Relaxed structures from a DFT study of W substituting for Si at the (011) twin boundary in MnP-type NiSi

They can include metastable forms and reference structures, such as a clean host or a free molecule. Learned potentials proposed many of the starting structures, and made any amorphous part.

A slab (Ni80Si79W), relaxed in r2SCAN with the first 24 atoms held:
160
Lattice="5.111 6.4961 0 -5.111 6.4961 0 0 0 40.47" pbc="T T F"
Si -0.293 2.347 19.711
Si 0.298 5.595 19.711
Si -0.293 8.843 19.711
Si 0.298 12.091 19.711
Si -2.95 4.055 20.719
Si 2.161 4.055 20.719
Si -2.156 7.303 20.719
Si 2.955 7.303 20.719
Ni 1.278 2.13 21.662
Ni -1.276 2.772 21.68
Ni -1.273 5.379 21.662
Ni 3.838 5.378 21.662
Ni -3.829 6.02 21.68
Ni 1.282 6.02 21.68
Ni 1.278 8.627 21.662
Ni -1.276 9.268 21.68
Si -0.399 0.802 22.62
Si 0.404 4.05 22.62
Si -0.399 7.298 22.62
Si 0.404 10.546 22.62
Si -2.842 5.568 23.636
Si 2.269 5.568 23.636
Si -2.263 8.816 23.636
Si 2.848 8.816 23.636
Si -2.957 5.706 6.501
Si 2.154 5.707 6.501
Si -2.151 8.955 6.502
Si 2.96 8.955 6.502
Ni 1.283 3.76 7.285
Ni -1.279 7.008 7.285
Ni 3.832 7.008 7.284
Ni 1.283 10.256 7.285
Ni -1.344 4.397 7.513
Ni -3.764 7.645 7.512
Ni 1.347 7.645 7.512
Ni -1.344 10.893 7.513
Si -0.348 2.459 8.21
Si 0.351 5.708 8.21
Si -0.348 8.956 8.21
Si 0.351 12.204 8.21
Si -2.886 4.222 9.261
Si 2.225 4.222 9.26
Si -2.222 7.47 9.26
Si 2.889 7.47 9.26
Ni 1.232 2.288 10.026
Ni -1.229 5.536 10.026
Ni 3.882 5.536 10.026
Ni 1.232 8.784 10.026
Ni -1.306 2.863 10.343
Ni -3.802 6.111 10.344
Ni 1.309 6.111 10.344
Ni -1.306 9.359 10.343
Si -0.356 0.926 11.129
Si 0.359 4.174 11.128
Si -0.356 7.422 11.129
Si 0.359 10.67 11.128
Si -2.198 5.815 12.092
Si 2.913 5.815 12.092
Si -2.91 9.062 12.092
Si 2.201 9.062 12.092
Ni -1.237 3.871 12.88
Ni -3.87 7.119 12.881
Ni 1.241 7.119 12.881
Ni -1.237 10.367 12.881
Ni 1.318 4.455 13.208
Ni -1.315 7.704 13.208
Ni 3.796 7.704 13.208
Ni 1.318 10.951 13.207
Si 0.364 2.511 13.998
Si -0.361 5.759 13.997
Si 0.364 9.007 13.998
Si -0.361 12.255 13.997
Si -2.195 4.119 14.961
Si 2.917 4.119 14.961
Si -2.913 7.367 14.962
Si 2.198 7.366 14.962
Ni -1.237 2.173 15.737
Ni -3.871 5.421 15.736
Ni 1.24 5.421 15.737
Ni -1.237 8.669 15.737
Ni 1.316 2.754 16.084
Ni -1.313 6.001 16.084
Ni 3.798 6.001 16.084
Ni 1.316 9.249 16.085
Si 0.368 0.806 16.876
Si -0.365 4.054 16.876
Si 0.368 7.302 16.875
Si -0.364 10.55 16.876
Si -2.904 5.648 17.824
Si 2.208 5.649 17.825
Si -2.203 8.897 17.825
Si 2.908 8.897 17.825
Ni 1.242 3.718 18.599
Ni -1.238 6.965 18.6
Ni 3.873 6.965 18.601
Ni 1.242 10.213 18.6
Ni -1.334 4.27 18.978
Ni -3.773 7.519 18.976
Ni 1.339 7.519 18.977
Ni -1.334 10.767 18.977
Ni -1.211 4.242 24.356
Ni -3.888 7.492 24.356
Ni 1.217 7.485 24.353
Ni -1.219 10.732 24.363
Ni 1.313 3.69 24.739
Ni -1.311 6.941 24.749
Ni 3.797 6.938 24.735
Ni 1.319 10.185 24.742
Si -0.346 2.37 25.514
Si 0.342 5.617 25.537
Si -0.348 8.867 25.531
Si 0.354 12.118 25.492
Si -2.17 4.025 26.464
Si 2.912 4 26.468
Si -2.916 7.275 26.472
Si 2.198 7.256 26.452
Ni 3.885 5.949 27.22
Ni 1.26 9.213 27.239
Ni 1.223 2.701 27.266
Ni -1.251 5.97 27.305
Ni -1.319 2.132 27.587
Ni -3.784 5.381 27.568
Ni 1.333 5.377 27.613
Ni -1.322 8.642 27.633
Si 0.39 7.338 28.349
Si 0.318 0.788 28.401
Si -0.357 4.071 28.396
Si -0.291 10.57 28.358
Si 3.009 5.654 29.324
Si 2.192 8.98 29.349
Si -2.266 5.656 29.379
Si -3 8.829 29.352
Ni 1.267 4.349 30.088
Ni -1.245 7.571 30.052
Ni 3.846 7.633 30.105
Ni -1.343 10.115 30.269
Ni 1.202 10.886 30.269
Ni 1.375 7.047 30.373
Ni -1.334 3.788 30.459
Ni -3.893 7.002 30.487
Si -0.321 5.737 31.115
Si 0.371 8.958 31.238
Si 0.262 2.449 31.286
W 4.241 5.522 31.76
Si 2.213 3.898 32.166
Si -2.111 7.292 32.214
Si 2.906 7.554 32.252
Si -2.825 4.025 32.375
Ni 1.335 5.969 32.693
Ni -3.796 5.973 32.775
Ni -1.141 9.23 32.909
Ni -1.126 5.34 33.142
Ni 1.291 2.04 33.208
Ni -1.116 2.774 33.236
Ni 1.293 8.711 33.313
Si 4.655 6.983 33.874
Si -0.271 7.245 33.905
Si 0.217 10.809 33.925
Ni 3.171 4.992 34.021
Si 0.677 4.158 34.065
